Relaxed structures: P63/mmc LaSeF(0001) on F-43m InP(111)A

4 cells of LaSeF(0001) on 4 of InP(111)A, with [2-1-10] along [10-1]; the film is strained by −1.0% and −1.0% in the plane and +0.8% along its normal. The learned potential PET-MAD placed the film on the substrate, for up to three pairs of terminations. DFT then relaxed up to 6 Å on each side of the interface, with the rest of the substrate held and the rest of the film rigid, and the same atoms of each slab alone.

The interface (20 F, 28 In, 20 La, 28 P and 20 Se atoms), relaxed in r2SCAN+rVV10:
116
Lattice="8.3241 0 0 4.162 7.2089 0 0 0 57.6" pbc="T T F"
P 4.209 2.432 6.657
P 8.28 2.431 6.653
P 6.242 5.951 6.653
In 3.786 0.215 7.747
In 6.245 3.604 7.729
In 0.385 0.223 7.754
In 2.081 3.165 7.753
P 6.245 3.603 10.291
P 10.407 3.626 10.264
P 8.344 7.197 10.263
P 12.468 7.197 10.264
In 2.082 1.201 11.129
In 6.243 1.217 11.114
In 4.178 4.798 11.114
In 8.311 4.798 11.114
P 2.081 1.202 13.67
P 6.243 1.202 13.67
P 4.162 4.806 13.67
P 8.324 4.806 13.67
In 4.162 2.403 14.519
In 8.324 2.403 14.519
In 6.243 6.007 14.519
In 10.405 6.007 14.519
P 4.162 2.403 17.068
P 8.324 2.403 17.068
P 6.243 6.007 17.068
P 10.405 6.007 17.068
In 0 0 17.918
In 4.162 0 17.918
In 2.081 3.604 17.918
In 6.243 3.604 17.918
P 0 0 20.466
P 4.162 0 20.466
P 2.081 3.604 20.466
P 6.243 3.604 20.466
In 2.081 1.202 21.316
In 6.243 1.202 21.316
In 4.162 4.806 21.316
In 8.324 4.806 21.316
P 2.081 1.202 23.865
P 6.243 1.202 23.865
P 4.162 4.806 23.865
P 8.324 4.806 23.865
In 4.161 2.408 24.721
In 8.323 2.399 24.714
In 6.232 6.004 24.713
In 10.413 6.006 24.72
P 8.326 2.355 27.24
P 4.162 2.441 27.301
P 6.139 5.992 27.276
P 10.488 6.007 27.289
In 8.306 7.165 27.616
In 6.311 3.587 28.128
In 10.335 3.592 28.132
In 8.319 0.064 28.403
Se 6.405 3.679 30.662
Se 10.41 3.681 30.665
P 0.098 0.14 30.798
F 4.244 2.177 32.299
La 4.245 4.919 32.398
F 10.275 6.165 32.443
F 6.534 6.161 32.453
La 2.089 1.288 32.656
La 6.401 1.287 32.654
F 8.405 2.497 32.844
La 8.406 4.816 32.755
Se 0.082 0.002 34.683
Se 4.245 0.076 34.73
Se 2.24 3.703 34.673
Se 6.248 3.701 34.674
F 2.163 1.269 36.755
F 6.325 1.269 36.755
La 4.244 2.47 36.755
La 8.406 2.47 36.755
F 4.244 4.873 36.755
F 8.406 4.873 36.755
La 6.325 6.075 36.755
La 10.487 6.075 36.755
Se 0.082 0.067 38.819
Se 4.244 0.067 38.819
Se 2.163 3.672 38.819
Se 6.325 3.672 38.819
La 2.163 1.269 40.883
La 6.325 1.269 40.883
F 4.244 2.47 40.883
F 8.406 2.47 40.883
La 4.244 4.873 40.883
La 8.406 4.873 40.883
F 6.325 6.075 40.883
F 10.487 6.075 40.883
Se 0.082 0.067 42.946
Se 4.244 0.067 42.946
Se 2.163 3.672 42.946
Se 6.325 3.672 42.946
F 2.163 1.269 45.01
F 6.325 1.269 45.01
La 4.244 2.47 45.01
La 8.406 2.47 45.01
F 4.244 4.873 45.01
F 8.406 4.873 45.01
La 6.325 6.075 45.01
La 10.487 6.075 45.01
Se 4.241 0.15 47.058
Se 8.403 0.15 47.058
Se 2.16 3.582 47.091
Se 6.322 3.582 47.091
La 4.244 4.973 48.923
La 8.406 4.973 48.923
F 6.324 5.97 49.02
F 10.487 5.97 49.02
La 2.163 1.161 49.401
La 6.325 1.161 49.401
F 4.25 2.762 49.716
F 8.412 2.762 49.716
Se 4.244 7.088 50.993
Se 8.406 7.088 50.993

The strained slab of P63/mmc LaSeF(0001) alone (20 F, 20 La and 20 Se atoms), relaxed in r2SCAN+rVV10:
60
Lattice="8.3241 0 0 4.162 7.2089 0 0 0 33.6" pbc="T T F"
Se 2.161 3.503 6.689
Se 6.323 3.504 6.689
F 6.326 6.352 7.987
F 10.483 6.352 7.986
La 4.242 4.753 8.329
La 8.404 4.754 8.33
F 4.242 2.347 8.637
F 8.404 2.347 8.632
La 2.161 1.356 8.73
La 6.323 1.357 8.731
Se 2.162 3.745 10.616
Se 6.324 3.744 10.616
Se 4.243 7.173 10.579
Se 8.405 7.173 10.58
F 2.162 1.262 12.675
F 6.324 1.262 12.675
La 4.243 2.463 12.675
La 8.405 2.463 12.675
F 4.243 4.866 12.675
F 8.405 4.866 12.675
La 6.324 6.068 12.675
La 10.486 6.068 12.675
Se 0.081 0.06 14.739
Se 4.243 0.06 14.739
Se 2.162 3.665 14.739
Se 6.324 3.665 14.739
La 2.162 1.262 16.802
La 6.324 1.262 16.802
F 4.243 2.463 16.802
F 8.405 2.463 16.802
La 4.243 4.866 16.802
La 8.405 4.866 16.802
F 6.324 6.068 16.802
F 10.486 6.068 16.802
Se 0.081 0.06 18.866
Se 4.243 0.06 18.866
Se 2.162 3.665 18.866
Se 6.324 3.665 18.866
F 2.162 1.262 20.93
F 6.324 1.262 20.93
La 4.243 2.463 20.93
La 8.405 2.463 20.93
F 4.243 4.866 20.93
F 8.405 4.866 20.93
La 6.324 6.068 20.93
La 10.486 6.068 20.93
Se 4.241 0.143 22.978
Se 8.403 0.143 22.978
Se 2.16 3.575 23.011
Se 6.322 3.575 23.011
La 4.243 4.965 24.843
La 8.405 4.965 24.843
F 6.324 5.963 24.94
F 10.486 5.963 24.94
La 2.162 1.154 25.321
La 6.324 1.154 25.321
F 4.25 2.755 25.636
F 8.412 2.755 25.636
Se 4.244 7.081 26.912
Se 8.406 7.081 26.912

The interface (20 F, 28 In, 20 La, 28 P and 20 Se atoms), relaxed in r2SCAN+rVV10:
116
Lattice="8.3241 0 0 4.162 7.2089 0 0 0 60.48" pbc="T T F"
In 2.091 1.188 7.341
P 10.403 6.005 8.419
P 4.055 2.339 8.636
P 8.444 2.329 8.628
P 6.247 6.135 8.64
In 6.249 3.601 9.153
In 10.407 3.769 9.562
In 8.472 7.127 9.568
In 12.339 7.119 9.564
P 6.243 3.603 11.848
P 2.084 3.61 12.092
P 4.159 7.205 12.091
P 8.328 7.207 12.094
In 2.081 1.202 12.861
In 6.243 1.202 12.861
In 4.162 4.806 12.861
In 8.324 4.806 12.861
P 2.081 1.202 15.409
P 6.243 1.202 15.409
P 4.162 4.806 15.409
P 8.324 4.806 15.409
In 4.162 2.403 16.259
In 8.324 2.403 16.259
In 6.243 6.007 16.259
In 10.405 6.007 16.259
P 4.162 2.403 18.808
P 8.324 2.403 18.808
P 6.243 6.007 18.808
P 10.405 6.007 18.808
In 0 0 19.657
In 4.162 0 19.657
In 2.081 3.604 19.657
In 6.243 3.604 19.657
P 0 0 22.206
P 4.162 0 22.206
P 2.081 3.604 22.206
P 6.243 3.604 22.206
In 2.081 1.202 23.056
In 6.243 1.202 23.056
In 4.162 4.806 23.056
In 8.324 4.806 23.056
P 2.069 1.174 25.588
P 6.257 1.174 25.588
P 4.174 4.79 25.608
P 8.338 4.816 25.631
In 4.162 2.365 26.381
In 8.323 2.384 26.453
In 6.224 6.004 26.527
In 10.448 6.006 26.531
P 8.311 2.15 29.002
P 4.155 2.31 28.971
P 5.971 6.14 29.11
P 10.718 6.151 29.115
In 8.341 6.897 29.183
In 6.341 3.673 29.268
In 10.29 3.677 29.269
F 2.068 2.99 31.426
F 6.237 2.994 31.427
La 8.314 2.033 32.255
La 4.152 2.183 32.333
Se 2.084 0.662 33.819
Se 6.215 0.66 33.816
Se 8.31 4.266 33.952
Se 4.148 4.356 33.998
F 4.149 1.846 35.936
F 8.31 1.837 35.951
La 2.061 3.099 35.982
La 6.236 3.099 35.982
F 6.234 5.513 35.988
F 10.387 5.513 35.988
La 4.149 6.673 36.004
La 8.311 6.663 35.962
Se 2.067 0.675 38.046
Se 6.229 0.675 38.046
Se 4.148 4.279 38.046
Se 8.31 4.279 38.046
La 4.148 1.877 40.11
La 8.31 1.877 40.11
F 2.067 3.078 40.11
F 6.229 3.078 40.11
La 6.229 5.481 40.11
La 10.391 5.481 40.11
F 4.148 6.682 40.11
F 8.31 6.682 40.11
Se 2.067 0.675 42.174
Se 6.229 0.675 42.174
Se 4.148 4.279 42.174
Se 8.31 4.279 42.174
F 4.148 1.877 44.237
F 8.31 1.877 44.237
La 2.067 3.078 44.237
La 6.229 3.078 44.237
F 6.229 5.481 44.237
F 10.391 5.481 44.237
La 4.148 6.682 44.237
La 8.31 6.682 44.237
Se 2.067 0.675 46.301
Se 6.229 0.675 46.301
Se 4.148 4.279 46.301
Se 8.31 4.279 46.301
La 4.152 1.867 48.367
La 8.314 1.867 48.367
F 2.07 3.102 48.35
F 6.232 3.102 48.35
La 6.233 5.491 48.379
La 10.395 5.491 48.379
F 4.151 6.659 48.379
F 8.313 6.659 48.379
Se 2.064 0.663 50.401
Se 6.226 0.663 50.401
Se 4.149 4.256 50.466
Se 8.311 4.256 50.466
La 2.069 2.839 52.075
La 6.231 2.839 52.075
F 4.154 2.533 53.209
F 8.316 2.533 53.209

The strained slab of P63/mmc LaSeF(0001) alone (20 F, 20 La and 20 Se atoms), relaxed in r2SCAN+rVV10:
60
Lattice="8.3241 0 0 4.162 7.2089 0 0 0 35.84" pbc="T T F"
F 2.06 2.315 6.856
F 6.222 2.313 6.855
La 4.141 2.042 8.01
La 8.303 2.042 8.01
Se 2.059 0.636 9.619
Se 6.221 0.637 9.62
Se 4.139 4.241 9.679
Se 8.301 4.241 9.679
F 4.139 1.797 11.722
F 8.302 1.797 11.722
La 2.059 3.037 11.735
La 6.221 3.037 11.735
F 6.22 5.448 11.716
F 10.382 5.448 11.716
La 4.14 6.617 11.736
La 8.302 6.617 11.736
Se 2.058 0.618 13.794
Se 6.22 0.618 13.794
Se 4.139 4.222 13.794
Se 8.301 4.222 13.794
La 4.139 1.819 15.858
La 8.301 1.819 15.858
F 2.058 3.021 15.858
F 6.22 3.021 15.858
La 6.22 5.424 15.858
La 10.382 5.424 15.858
F 4.139 6.625 15.858
F 8.301 6.625 15.858
Se 2.058 0.618 17.921
Se 6.22 0.618 17.921
Se 4.139 4.222 17.921
Se 8.301 4.222 17.921
F 4.139 1.819 19.985
F 8.301 1.819 19.985
La 2.058 3.021 19.985
La 6.22 3.021 19.985
F 6.22 5.424 19.985
F 10.382 5.424 19.985
La 4.139 6.625 19.985
La 8.301 6.625 19.985
Se 2.058 0.618 22.049
Se 6.22 0.618 22.049
Se 4.139 4.222 22.049
Se 8.301 4.222 22.049
La 4.142 1.81 24.115
La 8.304 1.81 24.115
F 2.061 3.044 24.098
F 6.222 3.044 24.098
La 6.223 5.434 24.127
La 10.385 5.434 24.127
F 4.141 6.602 24.127
F 8.304 6.602 24.127
Se 2.054 0.606 26.149
Se 6.216 0.606 26.149
Se 4.139 4.199 26.214
Se 8.302 4.199 26.214
La 2.059 2.782 27.823
La 6.222 2.782 27.823
F 4.144 2.476 28.957
F 8.306 2.476 28.957

The interface (20 F, 28 In, 20 La, 28 P and 20 Se atoms), relaxed in r2SCAN+rVV10:
116
Lattice="8.3241 0 0 4.162 7.2089 0 0 0 60.48" pbc="T T F"
In 2.091 1.188 7.78
P 10.403 6.005 8.858
P 4.055 2.339 9.075
P 8.444 2.329 9.067
P 6.247 6.135 9.079
In 6.249 3.601 9.591
In 10.407 3.769 10.001
In 8.472 7.127 10.007
In 12.339 7.119 10.002
P 6.243 3.603 12.286
P 2.084 3.61 12.531
P 4.159 7.205 12.53
P 8.328 7.207 12.532
In 2.081 1.202 13.3
In 6.243 1.202 13.3
In 4.162 4.806 13.3
In 8.324 4.806 13.3
P 2.081 1.202 15.848
P 6.243 1.202 15.848
P 4.162 4.806 15.848
P 8.324 4.806 15.848
In 4.162 2.403 16.698
In 8.324 2.403 16.698
In 6.243 6.007 16.698
In 10.405 6.007 16.698
P 4.162 2.403 19.247
P 8.324 2.403 19.247
P 6.243 6.007 19.247
P 10.405 6.007 19.247
In 0 0 20.096
In 4.162 0 20.096
In 2.081 3.604 20.096
In 6.243 3.604 20.096
P 0 0 22.645
P 4.162 0 22.645
P 2.081 3.604 22.645
P 6.243 3.604 22.645
In 2.081 1.202 23.494
In 6.243 1.202 23.494
In 4.162 4.806 23.494
In 8.324 4.806 23.494
P 2.069 1.198 26.023
P 6.253 1.202 26.024
P 4.169 4.812 26.045
P 8.337 4.818 26.067
In 4.158 2.39 26.839
In 8.32 2.389 26.934
In 6.229 6.023 26.944
In 10.435 6.031 26.95
P 4.149 2.358 29.417
P 8.32 2.092 29.473
P 6.007 6.126 29.524
P 10.694 6.156 29.531
In 8.342 6.995 29.596
In 6.365 3.636 29.742
In 10.254 3.669 29.734
Se 6.219 3.653 32.561
Se 10.394 3.653 32.56
F 2.081 0.845 33.856
F 6.212 0.845 33.855
La 4.144 2.381 34.211
La 8.308 2.376 34.177
F 4.146 4.817 34.446
F 8.308 4.819 34.433
La 6.226 5.827 34.555
La 10.39 5.827 34.553
Se 2.062 3.423 36.424
Se 6.23 3.422 36.424
Se 8.309 7.193 36.401
Se 12.47 7.199 36.395
La 2.066 1.098 38.504
La 6.228 1.098 38.504
F 4.147 2.3 38.504
F 8.309 2.3 38.504
La 4.147 4.703 38.504
La 8.309 4.703 38.504
F 6.228 5.904 38.504
F 10.39 5.904 38.504
Se 2.066 3.501 40.568
Se 6.228 3.501 40.568
Se 4.147 7.106 40.568
Se 8.309 7.106 40.568
F 2.066 1.098 42.632
F 6.228 1.098 42.632
La 4.147 2.3 42.632
La 8.309 2.3 42.632
F 4.147 4.703 42.632
F 8.309 4.703 42.632
La 6.228 5.904 42.632
La 10.39 5.904 42.632
Se 2.066 3.501 44.696
Se 6.228 3.501 44.696
Se 4.147 7.106 44.696
Se 8.309 7.106 44.696
La 2.066 1.098 46.759
La 6.228 1.098 46.759
F 4.147 2.3 46.759
F 8.309 2.3 46.759
La 4.147 4.703 46.759
La 8.309 4.703 46.759
F 6.228 5.904 46.759
F 10.39 5.904 46.759
Se 6.225 3.591 48.84
Se 10.387 3.591 48.84
Se 4.144 7.023 48.808
Se 8.306 7.023 48.808
La 4.147 2.2 50.672
La 8.309 2.2 50.672
F 2.065 1.204 50.769
F 6.227 1.204 50.769
La 6.228 6.012 51.151
La 10.39 6.012 51.151
F 4.153 4.411 51.465
F 8.315 4.411 51.465
Se 4.147 0.085 52.742
Se 8.309 0.085 52.742
